Relaxed structures from a DFT study of these cases:
- MoCl5 adsorbed on a full inhibitor layer of butanethiol (bound by BuSH + OH* → C4H9S* + H2O; 2.7 per nm²) on amorphous TiO2 with 4.1 OH per nm²
- the reaction [C4H9S]* + MoCl5 → Cl* + [C4H9S]MoCl4 at a full inhibitor layer of butanethiol (bound by BuSH + OH* → C4H9S* + H2O; 2.7 per nm²) on amorphous TiO2 with 4.1 OH per nm²
- the reaction MoCl5 → MoCl4* + Cl* at a full inhibitor layer of butanethiol (bound by BuSH + OH* → C4H9S* + H2O; 2.7 per nm²) on amorphous TiO2 with 4.1 OH per nm²
- the reaction O-H* + MoCl5 → O-MoCl4* + HCl at a full inhibitor layer of butanethiol (bound by BuSH + OH* → C4H9S* + H2O; 2.7 per nm²) on amorphous TiO2 with 4.1 OH per nm²
- MoCl5 adsorbed on a full inhibitor layer of butanethiol (bound by BuSH + OH* → C4H9S* + H2O; 2.7 per nm²), less one molecule per cell, on amorphous TiO2 with 4.1 OH per nm²
- the reaction [C4H9S]* + MoCl5 → Cl* + [C4H9S]MoCl4 at a full inhibitor layer of butanethiol (bound by BuSH + OH* → C4H9S* + H2O; 2.7 per nm²), less one molecule per cell, on amorphous TiO2 with 4.1 OH per nm²
- the reaction MoCl5 → MoCl4* + Cl* at a full inhibitor layer of butanethiol (bound by BuSH + OH* → C4H9S* + H2O; 2.7 per nm²), less one molecule per cell, on amorphous TiO2 with 4.1 OH per nm²
- the reaction O-H* + MoCl5 → O-MoCl4* + HCl at a full inhibitor layer of butanethiol (bound by BuSH + OH* → C4H9S* + H2O; 2.7 per nm²), less one molecule per cell, on amorphous TiO2 with 4.1 OH per nm²

They can include metastable forms and reference structures, such as a clean host or a free molecule. Learned potentials proposed many of the starting structures, and made any amorphous part.

A slab (C12H30O72S3Ti36), relaxed in r2SCAN+rVV10 with the first 47 atoms held:
153
Lattice="13 0 0 -6.5 11.2583 0 0 0 27.5" pbc="T T F"
O 7.145 3.862 6
O -3.152 5.491 6.403
O 4.19 3.112 6.476
O 3.922 0.177 6.751
Ti 8.773 4.061 6.781
O -2.293 8.465 6.923
O 9.6 2.466 7.042
Ti 5.65 3.967 7.069
Ti -2.344 6.75 7.476
Ti 3.905 1.723 7.724
O 5.365 5.664 7.66
Ti -2.189 10.043 7.885
O -0.652 6.258 7.987
Ti 9.406 1.253 8.396
O 8.118 4.448 8.43
O 4.618 8.38 8.356
O 4.009 11.092 8.418
O 5.609 2.754 8.466
O 7.615 0.843 8.588
O 2.293 1.978 8.579
O -0.467 9.516 8.633
O -3.709 9.711 8.83
Ti 5.281 6.845 9.042
O 4.681 0.531 9.054
O -3.212 6.684 9.059
O 7.301 7.459 9.077
O 1.489 4.777 9.332
O 6.505 10.214 9.357
Ti 4.756 9.804 9.48
Ti 6.247 1.338 9.596
Ti 8.244 5.801 9.605
Ti 0.101 5.889 9.558
Ti -5.105 9.102 9.731
O 9.809 2.031 9.945
O 3.756 6.204 9.909
Ti 1.299 1.832 10.098
Ti 0.307 9.35 10.187
O 2.165 9.78 10.227
O -0.526 1.768 10.281
O 6.402 5.481 10.282
O 0.693 7.411 10.531
Ti 2.87 4.807 10.566
O -1.097 5.112 10.661
O 4.293 3.589 10.766
O 5.373 8.192 10.752
O -0.17 11.157 10.923
O 1.778 0.325 10.963
O 6.797 2.582 11.057
Ti 10.986 1.424 11.206
O 8.894 5.062 11.167
O 1.817 3.081 11.334
O -1.365 9 11.331
O 4.394 10.725 11.278
Ti 5.809 4.247 11.421
O -4.458 8.78 11.454
Ti -2.447 4.969 11.83
Ti 2.664 10.115 11.988
O 10.719 3.08 12.137
O 1.952 5.511 12.095
O 8.797 0.719 12.18
O 4.644 5.577 12.3
Ti 1.528 7.299 12.281
O 3.139 8.128 12.323
Ti -2.878 8.601 12.285
Ti 5.079 7.497 12.358
O 0.946 9.341 12.434
O -2.406 6.804 12.491
Ti 7.454 1.821 12.641
Ti 2.116 0.037 12.746
Ti -0.735 10.425 12.697
O -2.715 10.558 12.782
O 6.806 6.945 12.966
O 11.841 1.194 13.143
Ti 1.871 3.361 13.202
O 6.271 3.913 13.325
O 6.241 0.803 13.438
O 5.499 8.941 13.46
O 2.152 1.613 13.565
O -5.612 10.359 13.709
O -2.127 4.804 13.756
Ti -1.441 3.016 13.866
O 0.269 3.649 13.949
O 0.525 6.897 13.85
Ti 5.293 10.754 13.93
O 8.411 2.75 14.011
H 0.246 5.972 13.957
O -3.727 8.217 14.032
Ti 7.336 8.329 13.993
O 3.503 10.425 14.034
Ti 4.692 4.985 14.092
O 3.218 3.987 14.241
O -0.996 9.345 14.173
Ti -2.819 6.499 14.389
O 4.245 6.682 14.533
Ti 7.447 4.35 14.93
O 8.624 5.656 14.934
Ti -0.173 8.262 15.34
O 10.75 2.619 15.439
O 1.595 8.767 15.431
O -1.554 6.929 15.518
Ti 9.02 2.13 15.631
O 5.923 5.112 15.562
O 6.838 7.889 15.65
H 3.656 0.8 15.759
O 8.393 0.393 15.882
Ti 2.984 9.775 15.972
H 1.27 1.571 16.088
Ti 5.217 7.095 16.095
H -4.738 10.382 16.076
S 11.81 0.037 16.204
H 0.947 5.083 16.208
O 8.02 3.342 16.416
O 4.193 8.505 16.464
H 7.725 0.205 16.562
H 3.58 2.365 16.569
C 3.33 1.307 16.672
C 1.837 1.109 16.904
H -2.87 8.821 16.918
C -5.021 10.891 17.003
H 0.312 3.783 17.211
C 0.65 4.822 17.229
H 2.286 6.904 17.245
C 6.537 10.569 17.348
H 6.365 9.495 17.392
H 3.915 0.9 17.501
H -0.204 5.449 17.495
S -0.537 9.08 17.481
H 8.497 7.152 17.647
O 2.501 10.159 17.72
H 1.53 1.622 17.824
C -2.298 8.733 17.844
H -4.417 10.435 17.793
H 2.672 4.435 17.854
H -2.057 6.612 17.866
S 4.964 5.973 18.12
C 1.816 5.03 18.185
C 2.224 6.497 18.261
H 2.481 9.409 18.325
H 6.259 11.004 18.311
C -2.532 7.373 18.487
H -2.611 9.541 18.507
C -4.022 7.049 18.628
H 1.432 7.066 18.765
H 8.871 5.996 18.905
C 3.546 6.756 18.972
H 3.751 7.825 19.064
H 1.553 4.673 19.187
H -4.722 8.969 19.394
H -2.042 7.341 19.466
H 7.195 7.617 19.716
C 8.245 7.908 19.651
H 3.536 6.331 19.979
H -4.311 7.797 20.643

A slab (C12Cl4H29MoO72S3Ti36, net moment 1 μB), relaxed in r2SCAN+rVV10 with the first 47 atoms held:
157
Lattice="13 0 0 -6.5 11.2583 0 0 0 30" pbc="T T F"
O 7.145 3.862 6
O -3.152 5.491 6.403
O 4.19 3.112 6.476
O 3.922 0.177 6.751
Ti 8.773 4.061 6.781
O -2.293 8.465 6.923
O 9.6 2.466 7.042
Ti 5.65 3.967 7.07
Ti -2.344 6.75 7.475
Ti 3.905 1.723 7.724
O 5.365 5.664 7.66
Ti -2.189 10.043 7.885
O -0.652 6.258 7.987
Ti 9.406 1.253 8.396
O 8.118 4.448 8.43
O 4.618 8.38 8.356
O 4.009 11.092 8.418
O 5.609 2.754 8.466
O 7.615 0.843 8.588
O 2.293 1.978 8.579
O -0.467 9.516 8.633
O -3.709 9.711 8.83
Ti 5.281 6.845 9.042
O 4.681 0.531 9.054
O -3.212 6.684 9.059
O 7.301 7.459 9.077
O 1.489 4.777 9.332
O 6.505 10.214 9.357
Ti 4.756 9.804 9.48
Ti 6.247 1.338 9.596
Ti 8.244 5.801 9.605
Ti 0.101 5.889 9.558
Ti -5.105 9.102 9.731
O 9.809 2.031 9.945
O 3.756 6.204 9.909
Ti 1.299 1.832 10.098
Ti 0.307 9.35 10.187
O 2.165 9.78 10.227
O -0.526 1.768 10.281
O 6.402 5.481 10.282
O 0.693 7.411 10.531
Ti 2.87 4.807 10.566
O -1.097 5.112 10.661
O 4.293 3.589 10.766
O 5.373 8.192 10.752
O -0.17 11.157 10.923
O 1.778 0.325 10.963
O 6.8 2.548 11.12
Ti 10.983 1.445 11.211
O 8.886 5.046 11.159
O 1.804 3.092 11.323
O -1.378 8.989 11.268
O 4.389 10.739 11.267
Ti 5.817 4.225 11.427
O -4.408 8.84 11.464
Ti -2.455 4.968 11.826
Ti 2.681 10.156 11.969
O 1.935 5.517 12.096
O 8.803 0.739 12.208
O 10.677 3.085 12.155
O 4.648 5.568 12.276
Ti 1.55 7.31 12.252
O 3.131 8.137 12.261
Ti -2.822 8.62 12.318
Ti 5.094 7.484 12.361
O -2.477 6.8 12.489
O 0.934 9.357 12.455
Ti -0.705 10.495 12.624
Ti 2.146 0.052 12.732
Ti 7.513 1.885 12.774
O -2.66 10.635 12.763
O 6.809 6.926 12.982
O 11.826 1.206 13.12
Ti 1.841 3.392 13.196
O 6.205 3.877 13.356
O 5.542 8.971 13.391
O 6.312 0.745 13.497
O 2.184 1.637 13.525
O -5.597 10.397 13.731
O -2.122 4.83 13.751
Ti -1.487 3.026 13.903
O 0.575 6.885 13.897
Ti 5.399 10.79 13.898
O 0.247 3.645 13.966
H 0.334 5.948 14.002
Ti 7.312 8.323 14.01
O -1.17 9.113 13.956
O 3.523 10.337 13.984
O 8.392 2.772 14.14
Ti 4.669 5.016 14.085
O -3.765 8.205 14.069
O 3.161 4.053 14.236
Ti -2.903 6.474 14.399
O 4.208 6.781 14.385
Ti 7.383 4.316 14.999
O 8.637 5.621 15.025
Ti -0.307 8.191 15.147
O 10.723 2.693 15.462
O 5.858 5.224 15.522
O -1.589 6.912 15.549
O 1.331 8.999 15.483
H 3.912 2.139 15.585
O 6.736 7.938 15.652
Ti 2.827 9.943 15.693
O 8.661 0.461 15.843
H 1.486 1.431 15.751
Ti 9.039 2.163 15.977
Ti 5.02 7.242 15.998
S 12.081 0.109 16.112
H -3.159 11.045 16.148
O 4.019 8.682 16.315
H -5.352 10.134 16.274
O 7.732 3.351 16.476
H -0.33 4.862 16.524
C 4.049 1.764 16.601
C 1.637 0.952 16.721
H 5.092 1.462 16.718
C -5.766 10.982 16.815
C 3.113 0.591 16.861
H 1.55 6.669 16.892
H -3.253 8.719 16.979
H 2.079 4.316 17.196
H 3.865 2.59 17.292
S -1.039 9.421 17.275
H -0.19 3.32 17.359
H 1.351 1.684 17.482
C -0.06 4.398 17.477
S 4.359 5.951 17.81
H -2 6.659 17.798
H 8.48 6.864 17.757
H -5.945 10.668 17.846
H 3.301 0.189 17.861
C 1.359 4.766 17.886
C 1.583 6.275 17.919
C -2.617 8.71 17.868
O 2.532 10.207 17.876
H -0.787 4.734 18.221
H -0.208 8.922 18.217
Cl 9.84 1.862 18.328
H 9.569 4.706 18.361
H 0.76 6.748 18.476
C -2.544 7.323 18.47
H 2.992 7.806 18.53
C 2.886 6.723 18.573
H -3.025 9.432 18.576
C 9.047 6.772 18.692
H 1.582 4.35 18.876
C 9.074 5.314 19.121
Cl 6.789 1.125 19.206
H 8.068 4.915 19.252
Mo 2.183 11.124 19.254
H -1.993 7.357 19.417
H 8.521 7.382 19.434
H 2.9 6.421 19.623
H 9.621 5.182 20.058
Cl 1.05 9.464 20.428
Cl 3.802 11.168 20.85

A slab (C12Cl5H30MoO72S3Ti36, net moment 1 μB), relaxed in r2SCAN+rVV10 with the first 47 atoms held:
159
Lattice="13 0 0 -6.5 11.2583 0 0 0 30" pbc="T T F"
O 7.145 3.862 6
O -3.152 5.491 6.403
O 4.19 3.112 6.476
O 3.922 0.177 6.751
Ti 8.773 4.061 6.781
O -2.293 8.465 6.923
O 9.6 2.466 7.042
Ti 5.65 3.967 7.07
Ti -2.344 6.75 7.475
Ti 3.905 1.723 7.724
O 5.365 5.664 7.66
Ti -2.189 10.043 7.885
O -0.652 6.258 7.987
Ti 9.406 1.253 8.396
O 8.118 4.448 8.43
O 4.618 8.38 8.356
O 4.009 11.092 8.418
O 5.609 2.754 8.466
O 7.615 0.843 8.588
O 2.293 1.978 8.579
O -0.467 9.516 8.633
O -3.709 9.711 8.83
Ti 5.281 6.845 9.042
O 4.681 0.531 9.054
O -3.212 6.684 9.059
O 7.301 7.459 9.077
O 1.489 4.777 9.332
O 6.505 10.214 9.357
Ti 4.756 9.804 9.48
Ti 6.247 1.338 9.596
Ti 8.244 5.801 9.605
Ti 0.101 5.889 9.558
Ti -5.105 9.102 9.731
O 9.809 2.031 9.945
O 3.756 6.204 9.909
Ti 1.299 1.832 10.098
Ti 0.307 9.35 10.187
O 2.165 9.78 10.227
O -0.526 1.768 10.281
O 6.402 5.481 10.282
O 0.693 7.411 10.531
Ti 2.87 4.807 10.566
O -1.097 5.112 10.661
O 4.293 3.589 10.766
O 5.373 8.192 10.752
O -0.17 11.157 10.923
O 1.778 0.325 10.963
O 6.783 2.583 11.082
O 8.922 5.021 11.14
Ti 10.995 1.422 11.199
O 4.386 10.74 11.236
O 1.791 3.098 11.325
O -1.326 8.945 11.338
O -4.475 8.741 11.441
Ti 5.788 4.277 11.462
Ti -2.435 4.917 11.829
Ti 2.706 10.082 11.925
O 1.923 5.525 12.113
O 8.803 0.65 12.199
O 10.677 3.047 12.202
Ti -2.882 8.531 12.223
O 4.643 5.617 12.323
Ti 1.486 7.308 12.333
Ti 5.096 7.537 12.391
O 3.118 8.137 12.368
O 0.955 9.326 12.42
O -2.459 6.737 12.467
Ti 7.459 1.767 12.634
Ti 2.28 0.136 12.717
Ti -0.703 10.351 12.721
O -2.647 10.461 12.797
O 6.829 6.987 12.895
O 11.997 1.22 13.042
Ti 1.903 3.457 13.21
O 5.618 9.109 13.302
O 6.214 0.743 13.439
O 6.221 3.935 13.362
O 2.398 1.714 13.506
O -5.435 10.443 13.659
O -2.068 4.812 13.821
Ti -1.418 2.982 13.9
O 0.433 6.955 13.923
Ti 7.376 8.404 13.85
O 0.314 3.607 14.011
O -3.701 8.191 13.95
Ti 5.619 10.901 13.963
O 8.295 2.597 14.068
H 0.288 6.014 14.113
Ti 4.73 5.104 14.182
O 3.754 10.594 14.155
O 3.172 4.196 14.254
Ti -3.027 6.389 14.337
O -0.802 9.349 14.31
O 4.522 6.868 14.531
O 8.496 5.544 14.785
H 7.164 0.234 14.916
Ti 7.363 4.14 15.003
O 10.68 2.424 15.327
O 1.794 8.802 15.269
O 7.987 0.25 15.433
H 4.545 2.151 15.502
O 6.851 8.079 15.512
Ti 0.077 8.414 15.562
O 5.903 4.946 15.664
Ti 3.036 10.039 15.73
H 2.162 1.63 15.831
Ti 8.977 1.842 15.753
H -4.745 10.328 15.936
H -2.537 11.071 16.036
S 12.725 0.357 16.083
Ti 5.296 7.428 16.244
S -2.141 7.305 16.255
O 4.303 8.939 16.406
C 4.703 1.773 16.518
O 8.024 3.159 16.468
H 5.75 1.479 16.621
C -5.121 11.068 16.64
C 2.31 1.013 16.719
C 3.775 0.595 16.783
O 9.78 0.382 16.912
H 10.211 4.391 17.02
O 0.728 6.832 16.961
H 10.707 0.486 17.196
H 4.514 2.597 17.212
Cl 3.614 5.725 17.214
H -1.079 4.693 17.314
Cl -0.156 9.699 17.404
H 2.05 1.639 17.578
H -5.264 10.572 17.601
C -2.085 4.866 17.71
H 4.001 0.143 17.753
C -2.387 6.347 17.786
H -3.437 6.525 18.037
H 6.057 4.237 18.124
S 6.537 7.155 18.212
Mo 1.631 6.482 18.362
H -1.214 2.401 18.514
H -1.762 6.855 18.521
H 10.016 2.293 18.553
H 6.325 1.755 18.882
Cl 1.463 4.268 18.96
H 7.545 4.518 18.995
C 10.888 2.721 19.053
C -2.209 4.237 19.097
C 6.455 4.522 19.102
Cl 2.924 8.201 19.135
C 5.993 5.929 19.445
H 9.835 4.531 19.544
H 4.909 5.981 19.55
H -1.425 4.646 19.74
C 6.628 2.119 19.866
H 7.721 2.157 19.879
H 10.926 2.292 20.055
C 6.035 3.495 20.148
Cl 0.194 6.978 20.1
H 4.941 3.434 20.174
H 6.433 6.26 20.389
H 6.312 1.383 20.607
H 6.347 3.834 21.142

A slab (C12Cl5H30MoO72S3Ti36, net moment 1 μB), relaxed in r2SCAN+rVV10 with the first 47 atoms held:
159
Lattice="13 0 0 -6.5 11.2583 0 0 0 30" pbc="T T F"
O 7.145 3.862 6
O -3.152 5.491 6.403
O 4.19 3.112 6.476
O 3.922 0.177 6.751
Ti 8.773 4.061 6.781
O -2.293 8.465 6.923
O 9.6 2.466 7.042
Ti 5.65 3.967 7.07
Ti -2.344 6.75 7.475
Ti 3.905 1.723 7.724
O 5.365 5.664 7.66
Ti -2.189 10.043 7.885
O -0.652 6.258 7.987
Ti 9.406 1.253 8.396
O 8.118 4.448 8.43
O 4.618 8.38 8.356
O 4.009 11.092 8.418
O 5.609 2.754 8.466
O 7.615 0.843 8.588
O 2.293 1.978 8.579
O -0.467 9.516 8.633
O -3.709 9.711 8.83
Ti 5.281 6.845 9.042
O 4.681 0.531 9.054
O -3.212 6.684 9.059
O 7.301 7.459 9.077
O 1.489 4.777 9.332
O 6.505 10.214 9.357
Ti 4.756 9.804 9.48
Ti 6.247 1.338 9.596
Ti 8.244 5.801 9.605
Ti 0.101 5.889 9.558
Ti -5.105 9.102 9.731
O 9.809 2.031 9.945
O 3.756 6.204 9.909
Ti 1.299 1.832 10.098
Ti 0.307 9.35 10.187
O 2.165 9.78 10.227
O -0.526 1.768 10.281
O 6.402 5.481 10.282
O 0.693 7.411 10.531
Ti 2.87 4.807 10.566
O -1.097 5.112 10.661
O 4.293 3.589 10.766
O 5.373 8.192 10.752
O -0.17 11.157 10.923
O 1.778 0.325 10.963
O 6.773 2.554 11.097
O 8.89 5.007 11.143
Ti 10.994 1.428 11.197
O -1.394 8.976 11.241
O 4.369 10.74 11.247
O 1.797 3.095 11.33
O -4.386 8.79 11.443
Ti 5.799 4.268 11.454
Ti -2.462 4.931 11.813
Ti 2.685 10.108 11.925
O 1.938 5.538 12.1
O 8.771 0.68 12.209
O 10.68 3.045 12.167
O 4.67 5.609 12.337
Ti 1.495 7.305 12.324
Ti -2.816 8.576 12.316
Ti 5.084 7.542 12.389
O 3.107 8.157 12.385
O 0.922 9.335 12.386
O -2.507 6.752 12.48
Ti -0.722 10.397 12.632
Ti 2.21 0.111 12.723
Ti 7.45 1.807 12.698
O -2.65 10.592 12.769
O 6.807 7.024 12.927
O 11.977 1.215 13.069
Ti 1.865 3.423 13.209
O 6.288 3.906 13.327
O 5.52 9.102 13.362
O 6.27 0.693 13.501
O 2.221 1.677 13.555
O -5.492 10.387 13.667
O -2.216 4.779 13.77
Ti -1.436 3.012 13.881
O -1.121 9 13.91
O 0.262 3.71 13.965
O 0.54 6.904 13.963
Ti 7.312 8.397 13.96
Ti 5.571 10.896 13.995
O -3.765 8.175 14.071
O 8.317 2.586 14.158
O 3.188 4.119 14.216
Ti 4.736 5.03 14.182
H 0.447 5.959 14.168
O 3.669 10.668 14.199
Ti -3.092 6.396 14.342
O 4.481 6.779 14.595
O 8.383 5.641 14.837
Ti 7.388 4.141 15.04
H 7.119 0.368 15.131
O 1.444 9.163 15.129
Ti -0.165 8.431 15.325
O 10.76 2.459 15.364
O 6.655 8.12 15.585
O 7.902 0.411 15.705
O 5.817 4.689 15.679
Ti 2.854 10.171 15.729
Ti 9.053 1.94 15.857
H 3.33 0.833 15.971
H -4.754 10.236 16.017
S 12.777 0.362 16.084
S -1.7 6.498 16.194
H 2.129 2.063 16.322
Ti 5.057 7.49 16.284
O 3.986 8.943 16.448
O 8.162 3.302 16.541
C 2.832 1.367 16.79
Cl -1.072 9.853 16.83
C -5.326 10.693 16.826
O 9.845 0.447 16.945
H 4.417 2.835 16.972
H 10.813 0.47 17.098
O 0.864 7.487 17.05
Cl 3.416 5.789 17.232
H -3.727 7.326 17.261
H 7.238 9.9 17.435
C 2.066 0.36 17.637
C 3.864 2.134 17.599
C -2.749 7.007 17.632
H 4.58 1.449 18.059
H 5.982 4.166 18.104
H -2.236 7.863 18.067
H 9.551 5.046 18.177
S 6.317 7.134 18.222
H -3.72 10.971 18.162
H 1.484 0.874 18.408
H 3.39 2.713 18.396
Mo 1.524 6.779 18.437
C -2.851 5.853 18.612
Cl 0.913 4.584 18.735
H 6.683 1.766 18.78
H 7.497 4.609 18.847
H -1.852 5.45 18.802
C 6.428 4.493 19.046
C 5.851 5.846 19.428
H 4.767 5.815 19.529
Cl 3.03 8.099 19.523
H 8.059 2.322 19.725
C 6.981 2.141 19.762
H 8.519 6.665 19.76
C -3.459 6.318 19.933
Cl -0.042 7.396 20.008
C 6.229 3.421 20.112
H 5.161 3.209 20.226
H -2.895 7.182 20.298
H 6.264 6.191 20.38
H 6.801 1.349 20.49
H 9.026 4.331 20.64
C 9.569 5.215 20.981
H 6.575 3.796 21.082
H -2.403 4.912 21.193
H 9.117 5.545 21.918

A slab (C12H30O72S3Ti36), relaxed in r2SCAN+rVV10 with the first 47 atoms held:
153
Lattice="13 0 0 -6.5 11.2583 0 0 0 27.5" pbc="T T F"
O 7.145 3.862 6
O -3.152 5.491 6.403
O 4.19 3.112 6.476
O 3.922 0.177 6.751
Ti 8.773 4.061 6.781
O -2.293 8.465 6.923
O 9.6 2.466 7.042
Ti 5.65 3.967 7.069
Ti -2.344 6.75 7.476
Ti 3.905 1.723 7.724
O 5.365 5.664 7.66
Ti -2.189 10.043 7.885
O -0.652 6.258 7.987
Ti 9.406 1.253 8.396
O 8.118 4.448 8.43
O 4.618 8.38 8.356
O 4.009 11.092 8.418
O 5.609 2.754 8.466
O 7.615 0.843 8.588
O 2.293 1.978 8.579
O -0.467 9.516 8.633
O -3.709 9.711 8.83
Ti 5.281 6.845 9.042
O 4.681 0.531 9.054
O -3.212 6.684 9.059
O 7.301 7.459 9.077
O 1.489 4.777 9.332
O 6.505 10.214 9.357
Ti 4.756 9.804 9.48
Ti 6.247 1.338 9.596
Ti 8.244 5.801 9.605
Ti 0.101 5.889 9.558
Ti -5.105 9.102 9.731
O 9.809 2.031 9.945
O 3.756 6.204 9.909
Ti 1.299 1.832 10.098
Ti 0.307 9.35 10.187
O 2.165 9.78 10.227
O -0.526 1.768 10.281
O 6.402 5.481 10.282
O 0.693 7.411 10.531
Ti 2.87 4.807 10.566
O -1.097 5.112 10.661
O 4.293 3.589 10.766
O 5.373 8.192 10.752
O -0.17 11.157 10.923
O 1.778 0.325 10.963
O 6.772 2.568 11.087
O 8.906 5.001 11.137
Ti 10.989 1.41 11.194
O -1.402 8.967 11.222
O 1.804 3.089 11.33
O 4.386 10.724 11.253
O -4.387 8.783 11.442
Ti 5.795 4.265 11.451
Ti -2.449 4.925 11.819
Ti 2.68 10.095 11.945
O 1.96 5.518 12.099
O 8.785 0.686 12.169
O 10.691 3.038 12.179
Ti 1.482 7.292 12.322
Ti -2.801 8.58 12.319
O 4.661 5.615 12.358
Ti 5.052 7.54 12.37
O 3.121 8.148 12.376
O 0.936 9.341 12.419
O -2.514 6.741 12.485
Ti -0.755 10.386 12.643
Ti 2.151 0.065 12.719
Ti 7.443 1.769 12.661
O -2.698 10.627 12.698
O 6.784 6.976 12.943
O 11.958 1.171 13.076
Ti 1.875 3.387 13.205
O 6.245 3.89 13.34
O 6.257 0.688 13.499
O 2.161 1.639 13.546
O 5.482 8.992 13.505
O -5.555 10.306 13.654
O -2.123 4.79 13.789
O 0.452 6.867 13.834
O -1.222 9.053 13.837
Ti -1.428 2.981 13.88
O 0.278 3.665 13.968
H 0.324 5.916 13.98
Ti 7.305 8.306 14.003
Ti 5.524 10.848 14
O 8.311 2.581 14.101
O -3.773 8.131 14.085
O 3.602 10.594 14.099
O 3.225 4.022 14.246
Ti 4.712 5.007 14.184
Ti -3.018 6.388 14.351
O 4.275 6.721 14.674
O 8.473 5.561 14.795
H 7.082 0.334 15.049
Ti 7.381 4.135 14.993
O 10.726 2.438 15.346
Ti -0.296 8.538 15.402
O 1.558 8.895 15.378
O 7.886 0.339 15.598
H 3.44 0.264 15.738
O 5.851 4.805 15.664
O 6.771 7.883 15.67
Ti 2.813 10.095 15.682
Ti 9.012 1.887 15.794
H 2.553 1.747 16.048
H -4.908 10.035 15.99
S -0.2 0.392 16.058
Ti 5.03 7.524 16.154
S -1.73 6.664 16.322
O 4.189 9.077 16.384
C 3.115 0.946 16.534
H 4.948 2.106 16.541
O 8.096 3.237 16.489
O -0.858 9.565 16.543
C -5.37 10.616 16.788
O 9.795 0.423 16.902
H -4.014 7.277 16.854
H 10.762 0.451 17.049
H -2.86 8.608 17.127
C 4.346 1.507 17.231
C -3.046 7.547 17.286
C 2.201 0.185 17.486
H 7.142 9.921 17.473
H 4.979 0.701 17.607
H 5.007 4.434 17.782
H 4.069 2.151 18.069
H -3.69 10.736 18.063
H 1.744 0.864 18.212
H 7.321 5.228 18.213
S 4.699 6.77 18.3
H 6.753 2.819 18.641
C 5.225 5.054 18.648
C -3.001 7.179 18.755
H -3.128 6.099 18.881
H 9.123 3.601 18.964
C 6.683 4.926 19.051
H 7.924 7.656 19.085
H -2.022 7.438 19.17
H -3.979 8.994 19.369
C 7.019 3.494 19.46
H 4.576 4.736 19.468
C -4.102 7.916 19.515
C 8.49 3.319 19.81
H 6.898 5.611 19.878
H 8.718 2.284 20.07
H 6.396 3.208 20.315
H 8.772 3.947 20.661
C -4.087 7.601 21.003
H 8.802 6.528 21.176
H -3.145 7.914 21.458
H 8.102 8.113 21.522
